Relaxed point defects in Ga4GeSb2Se (I-42m)

Each is one defect in a periodic cell, named by the atoms that it adds and removes. Nearby atoms may have rearranged, and its site needn't be the most stable one. Unless it was free, the lattice is the bulk crystal's, which may come from another functional.

One interstitial Ga atom (Ga25Ge6Sb12Se6, charge +1), relaxed in r2SCAN+rVV10:
49
Lattice="2.9604 -8.8811 -5.9274 2.9604 8.8811 -5.9274 8.8811 -2.9604 5.9274" pbc="T T T"
Sb 5.938 -2.991 -8.896
Sb 8.89 -0.039 -8.898
Sb 5.921 2.909 -8.936
Ga 4.401 -4.364 -7.305
Ga 7.453 -1.573 -7.307
Ga 4.388 1.515 -7.333
Se 5.831 5.783 -6.015
Se 5.941 -5.909 -5.922
Ge 2.988 -2.961 -5.908
Ge 8.901 -2.957 -5.918
Se 5.928 -0.011 -5.935
Ge 8.79 3.005 -5.876
Ga 4.449 -7.448 -4.549
Ga 7.46 -4.365 -4.527
Ga 13.437 -4.373 -4.509
Ga 4.4 -1.53 -4.52
Ga 10.324 -1.541 -4.532
Ga 7.44 1.503 -4.508
Ga 4.343 4.303 -4.522
Ga 8.908 -8.9 -3.078
Sb 8.891 -5.92 -2.974
Sb 5.918 -2.966 -2.956
Sb 11.859 -2.974 -2.986
Sb 2.971 -0.003 -2.961
Sb 8.885 -0.019 -2.967
Sb 5.925 2.941 -2.959
Ga 4.476 -4.545 -1.45
Ga 10.463 -4.523 -1.397
Ga 1.438 -1.486 -1.448
Ga 7.359 -1.451 -1.386
Ga 4.499 1.424 -1.377
Ga 10.457 1.405 -1.442
Ga 7.329 4.527 -1.425
Ga 10.577 -10.543 -1.349
Ga 7.253 -7.269 -1.331
Se 8.998 3.066 -0.109
Se 8.916 -8.899 -0.016
Se 8.889 -2.999 -0.015
Ge 0.148 -0.087 0.045
Ge 5.941 -0.003 0.006
Ge 11.825 -0.042 -0.025
Ga 4.378 -1.56 1.24
Ga 7.488 1.569 1.248
Ga 10.442 -7.367 1.373
Ga 7.354 -4.509 1.37
Ga 10.417 -1.466 1.371
Sb 8.887 -5.945 2.901
Sb 5.942 -2.966 2.938
Sb 8.915 0.024 2.934

One interstitial Ga atom (Ga25Ge6Sb12Se6, charge +2, atomic moments summing to 0.6 μB), relaxed in r2SCAN+rVV10:
49
Lattice="2.9604 -8.8811 -5.9274 2.9604 8.8811 -5.9274 8.8811 -2.9604 5.9274" pbc="T T T"
Sb 6.034 -2.906 -8.822
Ga 4.443 1.502 -7.378
Ga 4.402 -4.432 -7.296
Ga 7.508 -1.386 -7.192
Se 5.937 -5.947 -5.928
Ge 8.857 -2.944 -5.896
Se 5.896 0.046 -5.894
Se 11.822 -0.004 -5.901
Ga 4.471 4.404 -4.555
Ga 4.396 -7.433 -4.5
Ga 7.467 -4.416 -4.533
Ga 13.418 -4.307 -4.51
Ga 4.405 -1.589 -4.54
Ga 10.307 -1.538 -4.515
Ga 7.487 1.562 -4.511
Sb 5.933 -8.863 -2.97
Sb 2.984 -5.888 -2.951
Sb 8.893 -5.945 -2.973
Sb 5.939 -2.995 -2.984
Sb 2.998 -0.042 -2.986
Sb 8.858 -0.031 -2.97
Sb 5.919 2.946 -2.97
Sb 11.82 -2.97 -2.945
Ga 10.392 1.449 -1.5
Ga 7.24 4.615 -1.479
Ga 7.346 -7.335 -1.392
Ga 4.524 -4.486 -1.378
Ga 10.418 -4.539 -1.406
Ga 7.334 -1.463 -1.411
Ga 1.441 -1.419 -1.407
Ga 4.493 1.414 -1.413
Ga 10.304 -10.502 -1.27
Se 8.812 3.043 -0.072
Ge 5.932 -5.919 0
Ge 11.84 -5.937 -0.01
Se 8.868 -3.008 -0.039
Se 2.986 -2.936 -0.023
Ge 0.067 0.02 0.006
Ge 5.901 -0.04 -0.05
Ge 11.833 -0.013 -0.03
Ga 10.426 -7.362 1.398
Ga 7.35 -4.512 1.394
Ga 10.399 -1.546 1.373
Ga 4.489 -1.407 1.394
Ga 7.277 1.379 1.37
Ga 10.363 1.49 1.437
Sb 8.913 -5.899 2.946
Sb 5.92 -2.951 2.923
Sb 8.822 -0.128 2.991

Se in place of one Ga atom (Ga23Ge6Sb12Se7, charge +1), relaxed in r2SCAN+rVV10:
48
Lattice="2.9604 -8.8811 -5.9274 2.9604 8.8811 -5.9274 8.8811 -2.9604 5.9274" pbc="T T T"
Sb 5.92 -2.935 -8.968
Sb 8.816 -0.142 -8.814
Sb 5.752 2.875 -8.788
Ga 4.486 -4.348 -7.342
Ga 7.366 -1.624 -7.234
Ga 4.278 1.406 -7.212
Se 6.174 -5.674 -6.109
Ge 3.024 -2.956 -5.949
Ge 8.985 -2.898 -5.923
Se 5.905 -0.026 -5.872
Ga 7.557 -4.311 -4.586
Ga 13.231 -4.463 -4.503
Ga 4.356 -1.548 -4.466
Ga 10.337 -1.461 -4.524
Ga 7.494 1.534 -4.537
Ga 4.396 4.379 -4.55
Se 4.217 -7.603 -4.418
Sb 8.881 -5.929 -3.023
Sb 5.946 -2.997 -3.006
Sb 11.766 -2.992 -2.954
Sb 8.868 -0.005 -2.95
Sb 5.985 3.002 -3.034
Sb 2.996 0.055 -2.924
Ga 7.32 -7.288 -1.46
Ga 10.433 -10.327 -1.38
Ga 4.557 -4.559 -1.442
Ga 10.374 -4.559 -1.371
Ga 1.476 -1.392 -1.368
Ga 7.307 -1.447 -1.394
Ga 10.429 1.411 -1.405
Ga 4.562 1.548 -1.43
Ga 7.36 4.535 -1.429
Se 2.974 -3.004 -0.055
Se 8.868 -8.824 -0.02
Ge 5.944 -5.932 0.005
Se 8.878 -2.962 0.001
Ge 5.912 0.041 -0.047
Ge 11.812 -0.001 0.032
Se 8.843 2.922 -0.038
Ge 11.659 5.783 -0.013
Ga 4.492 -1.411 1.32
Ga 10.452 -7.322 1.351
Ga 7.363 -4.484 1.4
Ga 10.401 -1.439 1.431
Ga 7.349 1.38 1.402
Sb 8.919 -5.903 2.985
Sb 5.95 -2.904 2.963
Sb 8.927 0.037 2.987

Sb in place of one Ge atom (Ga64Ge15Sb33Se16, charge +1), relaxed in r2SCAN+rVV10:
128
Lattice="11.8415 11.8415 0 -11.8415 11.8415 0 0 11.8415 11.8549" pbc="T T T"
Ge -5.922 5.922 0
Se -2.961 8.869 -0.001
Se 8.857 14.814 0.011
Se 2.983 20.686 0.003
Sb -0.001 23.676 0.002
Ga -1.423 4.528 1.393
Ga -4.505 7.34 1.395
Ga 1.421 7.344 1.404
Ga -7.32 10.421 1.391
Ga -1.422 10.422 1.395
Ga 4.492 10.417 1.398
Ga -4.5 13.261 1.405
Ga 1.415 13.257 1.4
Ga 7.313 13.258 1.395
Ga -1.428 16.333 1.398
Ga 4.495 16.339 1.389
Ga -7.329 16.355 1.411
Ga -4.521 19.163 1.416
Ga 1.414 19.156 1.393
Ga -10.307 13.382 1.5
Ga -1.548 22.139 1.499
Sb -2.968 5.931 2.967
Sb 2.958 5.926 2.967
Sb -5.917 8.88 2.965
Sb -0.001 8.885 2.962
Sb 5.916 8.883 2.966
Sb -2.961 11.842 2.963
Sb 2.956 11.842 2.963
Sb 8.848 11.862 2.986
Sb -5.919 14.802 2.966
Sb -0.001 14.801 2.962
Sb 5.915 14.81 2.964
Sb 11.82 14.834 2.985
Sb -2.963 17.757 2.966
Sb 2.962 17.761 2.963
Sb 0.014 20.691 2.983
Sb 2.988 23.667 2.983
Ga -1.538 7.465 4.528
Ga -4.375 10.299 4.522
Ga 1.545 10.294 4.52
Ga -7.445 13.386 4.544
Ga -1.543 13.383 4.524
Ga 4.378 13.379 4.525
Ga -10.293 16.232 4.538
Ga -4.379 16.217 4.528
Ga 1.541 16.216 4.519
Ga 7.463 16.219 4.522
Ga -7.459 19.3 4.534
Ga -1.548 19.284 4.543
Ga 4.38 19.304 4.527
Ga -4.393 22.131 4.538
Ga 1.532 22.147 4.534
Ga -1.533 25.215 4.546
Ge -2.962 8.883 5.928
Ge 2.959 8.882 5.924
Se -0.001 11.829 5.918
Ge -8.883 14.802 5.927
Ge -2.961 14.802 5.926
Ge 2.961 14.806 5.923
Ge 8.879 14.805 5.926
Se -5.922 17.749 5.926
Se 0.002 17.749 5.925
Se 5.919 17.752 5.923
Ge -2.961 20.723 5.928
Ge 2.958 20.726 5.924
Se -5.922 23.674 5.925
Se -0.002 23.67 5.932
Se 5.92 23.667 5.925
Se -0.005 29.592 5.925
Ga -1.537 10.305 7.315
Ga -4.398 13.385 7.308
Ga 1.531 13.374 7.304
Ga -7.465 16.217 7.324
Ga -1.551 16.232 7.314
Ga 4.376 16.22 7.327
Ga -10.297 19.285 7.308
Ga -4.384 19.3 7.319
Ga 1.535 19.306 7.322
Ga 7.457 19.301 7.323
Ga -7.45 22.13 7.314
Ga -1.547 22.135 7.331
Ga 4.373 22.141 7.327
Ga -4.379 25.219 7.325
Ga 1.54 25.225 7.327
Ga -1.544 28.058 7.329
Sb 2.99 11.863 8.866
Sb -5.925 14.803 8.887
Sb 0.019 14.833 8.869
Sb 5.925 14.81 8.887
Sb -8.882 17.758 8.886
Sb -2.961 17.768 8.887
Sb 2.965 17.772 8.885
Sb 8.876 17.762 8.888
Sb -5.918 20.723 8.889
Sb 0 20.727 8.891
Sb 5.915 20.722 8.888
Sb 11.824 20.692 8.87
Sb -2.958 23.684 8.89
Sb 2.959 23.684 8.889
Sb 8.851 23.668 8.871
Sb -0.003 26.643 8.889
Ga -1.535 13.379 10.353
Ga -4.514 16.355 10.441
Ga -7.325 19.162 10.435
Ga -1.422 19.186 10.446
Ga -10.298 22.142 10.352
Ga 4.497 25.105 10.444
Ga 1.421 16.368 10.458
Ga 4.503 19.181 10.454
Ga -4.492 22.257 10.453
Ga 1.421 22.264 10.457
Ga 7.317 22.264 10.46
Ga -7.314 25.099 10.453
Ga -1.416 25.098 10.451
Ga -4.497 28.182 10.462
Ga 1.425 28.175 10.451
Ga -1.416 30.998 10.456
Se 2.983 14.813 11.84
Se -2.986 32.527 11.847
Ge -0.001 17.782 11.852
Ge 5.919 17.763 11.851
Se 2.959 20.711 11.851
Ge -5.906 23.685 11.852
Ge -0.001 23.685 11.854
Ge 5.902 23.686 11.852
Se -2.961 26.629 11.852
Se 2.958 26.629 11.852
Ge -0.001 29.588 11.853

Se in place of one Sb atom (Ga64Ge16Sb31Se17, charge +1), relaxed in r2SCAN+rVV10:
128
Lattice="11.8415 11.8415 0 -11.8415 11.8415 0 0 11.8415 11.8549" pbc="T T T"
Ge -5.92 5.921 0.002
Ge -0.001 11.845 0.001
Ge 5.923 11.849 0.001
Ge -5.918 11.85 0.001
Ge 11.798 11.862 0.002
Se -8.901 14.795 0.018
Se -2.96 14.794 0.002
Se 2.963 14.792 0.004
Se 8.905 14.797 0.023
Ge 0 17.765 0.002
Se -2.965 20.711 0.003
Se 2.958 20.715 0.001
Ga -1.387 4.51 1.411
Ga -4.494 7.332 1.394
Ga 1.429 7.364 1.396
Ga -7.354 10.436 1.389
Ga -1.426 10.425 1.395
Ga 4.506 10.428 1.405
Ga -10.454 13.261 1.414
Ga -4.501 13.261 1.402
Ga 1.416 13.26 1.402
Ga 7.335 13.267 1.403
Ga -7.333 16.339 1.397
Ga -1.419 16.343 1.4
Ga 4.499 16.344 1.4
Ga -4.507 19.177 1.408
Ga 1.42 19.178 1.4
Ga -1.425 22.241 1.397
Sb 2.942 5.907 2.946
Sb 8.903 11.861 2.947
Sb -5.924 8.887 2.96
Sb -0.001 8.887 2.959
Sb -2.961 11.847 2.965
Sb 2.96 11.847 2.965
Se -11.839 14.801 2.964
Sb -5.915 14.806 2.967
Sb 0.002 14.805 2.965
Sb 5.917 14.804 2.969
Sb 8.895 17.746 2.987
Sb -2.96 17.765 2.967
Sb 2.959 17.766 2.966
Sb -5.921 20.723 2.97
Sb 0.002 20.72 2.965
Sb 2.943 23.709 2.986
Ga -1.537 7.472 4.532
Ga -4.375 10.297 4.519
Ga 1.539 10.304 4.52
Ga -7.437 13.38 4.537
Ga -1.539 13.385 4.529
Ga 4.378 13.38 4.534
Ga -10.297 16.19 4.512
Ga -4.374 16.222 4.529
Ga 1.544 16.219 4.525
Ga 7.44 16.229 4.531
Ga -7.472 19.291 4.542
Ga -1.539 19.301 4.532
Ga 4.376 19.31 4.524
Ga -4.367 22.15 4.533
Ga 1.54 22.135 4.526
Ga -1.541 25.258 4.522
Ge -2.962 8.887 5.93
Ge 2.952 8.888 5.923
Se -0.002 11.831 5.925
Ge -2.96 14.804 5.928
Ge 2.96 14.806 5.927
Ge 8.894 14.853 5.931
Se -5.922 17.749 5.928
Se 0.001 17.753 5.927
Se 5.916 17.763 5.928
Ge -2.957 20.725 5.928
Ge 2.959 20.729 5.931
Se -5.919 23.674 5.926
Se -0.002 23.693 5.906
Se 5.923 23.669 5.926
Ge 2.94 26.602 5.929
Se -0.002 29.574 5.907
Ga -1.541 10.302 7.331
Ga -4.385 13.387 7.324
Ga 1.539 13.378 7.317
Ga -7.487 16.227 7.313
Ga -1.543 16.222 7.325
Ga 4.38 16.218 7.326
Ga -10.299 19.307 7.329
Ga -4.381 19.305 7.329
Ga 1.535 19.304 7.324
Ga 7.459 19.309 7.328
Ga -7.465 22.136 7.328
Ga -1.548 22.138 7.336
Ga 4.376 22.142 7.331
Ga -4.361 25.214 7.312
Ga 1.524 25.208 7.349
Ga -1.53 28.081 7.351
Sb 0 8.898 8.908
Sb -2.969 11.846 8.888
Sb 2.962 11.847 8.888
Sb -5.935 14.808 8.882
Sb 0.002 14.804 8.884
Sb 5.932 14.807 8.881
Sb -8.884 17.766 8.894
Sb -2.958 17.761 8.892
Sb 2.97 17.771 8.884
Sb 8.879 17.777 8.899
Sb -5.924 20.724 8.891
Sb 0 20.715 8.905
Sb 5.92 20.731 8.895
Sb -2.957 23.686 8.896
Sb 2.964 23.681 8.901
Sb -0.002 26.649 8.903
Ga -1.433 13.275 10.434
Ga 1.439 16.332 10.434
Ga -7.334 25.095 10.447
Ga -4.5 16.346 10.455
Ga -7.335 19.18 10.451
Ga -1.423 19.161 10.468
Ga 4.508 19.181 10.452
Ga -10.41 22.287 10.474
Ga -4.504 22.262 10.455
Ga 1.419 22.263 10.461
Ga 7.342 22.267 10.461
Ga -1.419 25.101 10.459
Ga 4.505 25.106 10.455
Ga -4.496 28.182 10.459
Ga 1.426 28.185 10.467
Ga -1.413 31.025 10.457
Ge 0.049 17.753 11.853
Ge 5.922 17.765 11.853
Se -2.959 20.712 11.853
Se 2.971 20.719 11.854

Sb in place of one Se atom (Ga64Ge16Sb33Se15, charge -1), relaxed in r2SCAN+rVV10:
128
Lattice="11.8415 11.8415 0 -11.8415 11.8415 0 0 11.8415 11.8549" pbc="T T T"
Ge -5.921 5.927 0.001
Ge -0.001 5.925 0.002
Ge 5.919 5.92 0
Se -2.959 8.873 0.001
Se 2.962 8.867 0.002
Ge -5.922 11.844 0.001
Ge 5.92 11.845 0
Ge 11.839 11.847 0.009
Se -8.883 14.791 0.001
Se 2.96 14.792 0.001
Se 8.882 14.792 -0.001
Ge 0 17.766 0
Se 2.959 20.714 -0.001
Ga -1.409 4.508 1.39
Ga -4.501 7.343 1.406
Ga 1.419 7.333 1.404
Ga -7.339 10.437 1.39
Ga -1.416 10.429 1.396
Ga 4.502 10.42 1.396
Ga -10.427 13.259 1.421
Ga -4.508 13.262 1.402
Ga 1.412 13.257 1.401
Ga 7.329 13.252 1.392
Ga -7.342 16.342 1.401
Ga -1.426 16.348 1.395
Ga 4.497 16.344 1.4
Ga -4.508 19.179 1.401
Ga 1.408 19.174 1.393
Ga -1.423 22.264 1.413
Sb 8.862 11.861 2.949
Sb 0.016 20.713 2.948
Sb -0.018 2.977 2.957
Sb -2.96 5.92 2.963
Sb -5.926 8.886 2.962
Sb 0.001 8.884 2.964
Sb 5.922 8.887 2.966
Sb -8.873 11.825 2.958
Sb -2.963 11.844 2.966
Sb 2.961 11.846 2.965
Sb -5.929 14.798 2.969
Sb -0.002 14.808 2.962
Sb 5.926 14.81 2.962
Sb -8.888 17.756 2.972
Sb -2.962 17.77 2.966
Sb 2.96 17.771 2.964
Ga -1.538 7.458 4.53
Ga -4.381 10.298 4.524
Ga 1.546 10.298 4.524
Ga -7.481 13.381 4.538
Ga -1.542 13.386 4.528
Ga 4.386 13.387 4.528
Ga -10.299 16.198 4.533
Ga -4.379 16.218 4.517
Ga 1.542 16.225 4.523
Ga 7.446 16.241 4.537
Ga -7.464 19.304 4.523
Ga -1.543 19.324 4.529
Ga 4.396 19.29 4.541
Ga -4.364 22.14 4.526
Ga 1.556 22.123 4.511
Ga -1.56 25.24 4.513
Ge -2.96 8.883 5.926
Ge 2.961 8.884 5.93
Se -0.001 11.832 5.927
Ge -2.963 14.807 5.929
Ge 2.961 14.809 5.924
Ge 8.864 14.825 5.897
Se -5.922 17.754 5.916
Se -0.002 17.756 5.925
Se 5.92 17.756 5.939
Ge 2.976 20.712 5.9
Se -5.92 23.675 5.925
Sb -0.002 23.684 5.93
Se 5.92 23.672 5.929
Se 0.002 29.594 5.929
Ge -8.864 14.822 5.959
Ge -2.979 20.713 5.952
Ga -1.546 10.297 7.331
Ga -4.385 13.385 7.327
Ga 1.541 13.387 7.327
Ga -7.446 16.238 7.319
Ga -1.545 16.225 7.329
Ga 4.376 16.219 7.335
Ga -10.3 19.301 7.329
Ga -4.398 19.29 7.311
Ga 1.539 19.324 7.321
Ga 7.464 19.304 7.332
Ga -7.461 22.143 7.33
Ga -1.561 22.122 7.343
Ga 4.36 22.139 7.327
Ga -4.36 25.226 7.32
Ga 1.558 25.238 7.343
Ga -1.541 28.042 7.323
Sb 0 8.884 8.895
Sb -2.963 11.845 8.893
Sb 2.961 11.847 8.893
Sb -5.923 14.809 8.897
Sb -0.002 14.809 8.893
Sb -2.962 17.771 8.892
Sb 2.957 17.77 8.888
Sb -5.917 20.727 8.894
Sb -0.019 20.714 8.907
Sb 5.916 20.727 8.89
Sb -2.972 23.667 8.901
Sb 2.979 23.702 8.908
Sb -5.916 26.642 8.887
Sb 0.019 26.66 8.903
Sb -2.953 29.599 8.886
Sb 2.962 29.602 8.896
Ga 1.423 22.264 10.442
Ga -1.416 25.101 10.433
Ga -1.413 13.257 10.452
Ga -4.496 16.344 10.458
Ga 1.423 16.349 10.46
Ga -7.339 19.185 10.45
Ga -1.408 19.174 10.461
Ga 4.505 19.177 10.451
Ga -10.424 22.27 10.46
Ga -4.505 22.277 10.467
Ga 7.336 22.262 10.457
Ga -7.333 25.104 10.453
Ga 4.513 25.094 10.462
Ga -4.5 28.185 10.454
Ga 1.411 28.191 10.468
Ga -1.419 31.017 10.451
Ge 0.001 23.688 11.844
Se -2.961 26.632 11.853
Se -2.963 32.552 11.852

Ge in place of one Sb atom (Ga64Ge17Sb31Se16, charge -1), relaxed in r2SCAN+rVV10:
128
Lattice="11.8415 11.8415 0 -11.8415 11.8415 0 0 11.8415 11.8549" pbc="T T T"
Ge -5.917 5.921 0
Ge -0.02 5.897 0.048
Se -2.959 8.875 -0.001
Se 2.963 8.87 0.002
Ge 5.921 11.845 0.003
Ge -11.821 11.878 0.047
Se -8.894 14.788 0.023
Se 8.894 14.793 0.019
Ge -5.92 17.761 0.002
Se 2.964 20.712 0
Ga -4.494 7.331 1.407
Ga 1.426 7.322 1.407
Ga -7.349 10.437 1.404
Ga -1.415 10.421 1.401
Ga 4.502 10.42 1.398
Ga -4.504 13.264 1.403
Ga 1.419 13.259 1.4
Ga 7.35 13.255 1.397
Ga -7.355 16.349 1.394
Ga -1.419 16.345 1.398
Ga 4.505 16.341 1.403
Ga -4.505 19.18 1.4
Ga 1.416 19.183 1.404
Ga -1.427 22.28 1.397
Ga -1.311 4.399 1.523
Ga -10.531 13.362 1.528
Sb -2.934 5.911 2.947
Ge 0.003 2.967 2.966
Sb -5.918 8.888 2.961
Sb 0.002 8.878 2.967
Sb -2.959 11.846 2.965
Sb 2.963 11.847 2.967
Sb -8.902 11.862 2.955
Sb 8.896 11.868 2.976
Sb -5.925 14.807 2.963
Sb 0.004 14.806 2.964
Sb 5.933 14.806 2.965
Sb -8.896 17.741 2.986
Sb -2.958 17.768 2.967
Sb 2.963 17.767 2.967
Sb -5.919 20.725 2.968
Sb 0.004 20.736 2.965
Ga -10.394 16.106 4.406
Ga -1.433 25.328 4.403
Ga -1.541 7.448 4.535
Ga -4.372 10.296 4.527
Ga 1.544 10.297 4.523
Ga -7.468 13.373 4.531
Ga -1.538 13.385 4.531
Ga 4.386 13.389 4.53
Ga -4.376 16.217 4.522
Ga 1.548 16.22 4.526
Ga 7.485 16.229 4.523
Ga -7.469 19.296 4.526
Ga -1.533 19.309 4.529
Ga 4.387 19.307 4.533
Ga -4.364 22.15 4.517
Ga 1.554 22.151 4.531
Ge -2.955 8.882 5.927
Ge 2.959 8.883 5.931
Se 0.003 11.834 5.929
Ge -8.903 14.823 5.884
Ge -2.959 14.806 5.931
Ge 2.962 14.805 5.933
Se -11.832 17.74 5.906
Se -5.915 17.754 5.929
Se 0.004 17.753 5.929
Se 5.923 17.753 5.927
Ge -2.955 20.731 5.929
Ge 2.961 20.724 5.928
Se -5.917 23.674 5.926
Se 0.005 23.687 5.907
Se 5.929 23.668 5.93
Ge -2.923 26.628 5.878
Ga -1.544 10.299 7.334
Ga -4.379 13.382 7.332
Ga 1.54 13.388 7.337
Ga -7.481 16.214 7.308
Ga -1.538 16.217 7.337
Ga 4.381 16.223 7.334
Ga -10.32 19.296 7.313
Ga -4.373 19.305 7.33
Ga 1.546 19.304 7.335
Ga 7.463 19.305 7.327
Ga -7.466 22.143 7.33
Ga 4.379 22.139 7.33
Ga -1.522 22.152 7.317
Ga -4.355 25.236 7.301
Ga 1.548 25.223 7.299
Ga -1.541 28.063 7.3
Sb -2.95 11.85 8.899
Sb -5.928 14.812 8.887
Sb 0.003 14.809 8.91
Sb -8.882 17.769 8.883
Sb -2.957 17.762 8.901
Sb 2.959 17.76 8.901
Sb -11.834 20.737 8.901
Sb -5.919 20.728 8.893
Sb -0.006 20.717 8.902
Sb 5.923 20.727 8.895
Sb -8.876 23.691 8.9
Sb -2.954 23.687 8.883
Sb 2.959 23.69 8.887
Sb -5.91 26.64 8.883
Sb 0.002 26.646 8.876
Sb -2.95 29.602 8.883
Ga -7.334 19.176 10.45
Ga -1.41 25.103 10.444
Ga 4.508 25.097 10.448
Ga -4.499 28.19 10.449
Ga 1.418 28.184 10.447
Ga -1.415 31.023 10.447
Ga -1.413 13.259 10.479
Ga -4.487 16.327 10.472
Ga 1.426 16.348 10.49
Ga -1.407 19.161 10.475
Ga 4.508 19.179 10.453
Ga -10.424 22.288 10.481
Ga -4.497 22.272 10.455
Ga 1.424 22.262 10.454
Ga 7.346 22.266 10.458
Ga -7.344 25.121 10.464
Ge -5.922 23.692 11.853
Ge 0.001 23.686 11.852
Se -2.957 26.635 11.851
Se 2.962 26.634 11.852
Ge 0.002 29.608 11.852
Se -2.961 32.55 11.853
